Relaxed surfaces of Th3S2N2F2 (I-4m2)

Miller indices refer to the conventional cell with roughly a = 4.0 Å, c = 19.0 Å. A slab's termination, or an adsorbate's site, needn't be the most stable one. Unless it was free, the lattice is the bulk crystal's, which may come from another functional.

A (100) slab (12 F, 12 N, 12 S and 18 Th atoms), relaxed in r2SCAN+rVV10:
54
Lattice="3.9834 0 0 0 19.3728 0 0 0 25.5785" pbc="T T F"
F 0 2.154 7.212
F 0 8.213 7.406
S 1.992 5.645 7.706
S 1.992 13.672 7.738
Th 1.992 9.785 7.822
N 0 17.673 7.916
Th 1.992 16.478 8.012
N 0 10.874 8.088
Th 1.992 2.941 8.213
Th 0 6.875 9.431
Th 0 12.597 9.525
N 1.992 1.253 9.645
N 1.992 8.349 9.573
F 1.992 11.244 9.816
Th 0 19.239 9.802
F 1.992 17.845 9.928
S 0 3.863 9.968
S 0 15.498 9.992
F 0 8.17 11.579
S 1.992 5.825 11.668
Th 1.992 9.67 11.715
F 0 1.451 11.763
N 0 10.996 11.841
S 1.992 13.571 11.771
N 0 18.034 11.875
Th 1.992 16.515 11.987
Th 1.992 2.813 12.06
Th 0 12.5 13.518
Th 0 6.829 13.591
N 1.992 1.309 13.737
N 1.992 8.347 13.704
S 0 3.885 13.808
F 1.992 11.138 13.816
S 0 15.511 13.911
Th 0 19.357 13.863
F 1.992 17.856 14
S 1.992 5.811 15.587
S 1.992 13.55 15.61
F 0 8.158 15.65
F 0 1.558 15.763
Th 1.992 9.553 15.777
N 0 10.94 15.934
N 0 18.036 16.005
Th 1.992 2.91 16.053
Th 1.992 16.562 16.147
Th 0 12.627 17.366
N 1.992 1.188 17.49
Th 0 6.792 17.567
N 1.992 7.987 17.663
Th 0 0.099 17.756
S 0 3.985 17.841
S 0 15.332 17.872
F 1.992 17.9 18.173
F 1.992 11.84 18.367

A (100) slab (18 F, 18 N, 18 S and 27 Th atoms), relaxed in r2SCAN+rVV10 with the first 27 atoms held:
81
Lattice="3.9834 0 0 0 19.3728 0 0 0 31.5536" pbc="T T F"
Th 0 0 13.785
N 1.992 1.374 13.785
S 0 3.898 13.785
Th 0 6.846 13.785
N 1.992 8.312 13.785
F 1.992 11.177 13.785
Th 0 12.526 13.785
S 0 15.475 13.785
F 1.992 17.882 13.785
F 0 1.491 15.777
Th 1.992 2.84 15.777
S 1.992 5.789 15.777
F 0 8.196 15.777
Th 1.992 9.686 15.777
N 0 11.06 15.777
S 1.992 13.584 15.777
Th 1.992 16.533 15.777
N 0 17.999 15.777
Th 0 0 17.768
N 1.992 1.374 17.768
S 0 3.898 17.768
Th 0 6.846 17.768
N 1.992 8.312 17.768
F 1.992 11.177 17.768
Th 0 12.526 17.768
S 0 15.475 17.768
F 1.992 17.882 17.768
F 0 2.153 7.21
F 0 8.224 7.492
S 1.992 5.657 7.75
S 1.992 13.647 7.832
N 0 17.659 7.847
Th 1.992 9.821 7.91
Th 1.992 16.439 7.93
Th 1.992 2.985 8.176
N 0 10.872 8.211
Th 0 6.926 9.527
N 1.992 1.319 9.657
N 1.992 8.333 9.651
Th 0 12.569 9.722
Th 0 19.245 9.725
F 1.992 17.87 9.817
F 1.992 11.228 9.907
S 0 15.511 9.94
S 0 3.9 9.962
F 0 1.488 11.745
F 0 8.132 11.697
S 1.992 5.778 11.784
Th 1.992 9.694 11.81
S 1.992 13.595 11.834
Th 1.992 16.487 11.83
N 0 18.078 11.771
Th 1.992 2.853 11.934
N 0 11.008 11.903
Th 1.992 2.853 19.62
Th 1.992 9.694 19.744
N 0 11.008 19.651
S 1.992 13.595 19.72
Th 1.992 16.487 19.724
F 0 1.488 19.809
S 1.992 5.778 19.769
N 0 18.078 19.783
F 0 8.132 19.856
S 0 3.9 21.592
F 1.992 11.228 21.647
S 0 15.511 21.614
F 1.992 17.87 21.737
Th 0 12.569 21.832
Th 0 19.245 21.829
N 1.992 1.319 21.897
N 1.992 8.333 21.903
Th 0 6.926 22.027
N 0 10.872 23.343
Th 1.992 2.985 23.378
Th 1.992 9.821 23.644
Th 1.992 16.439 23.623
S 1.992 13.647 23.721
N 0 17.659 23.707
S 1.992 5.657 23.803
F 0 8.224 24.062
F 0 2.153 24.343
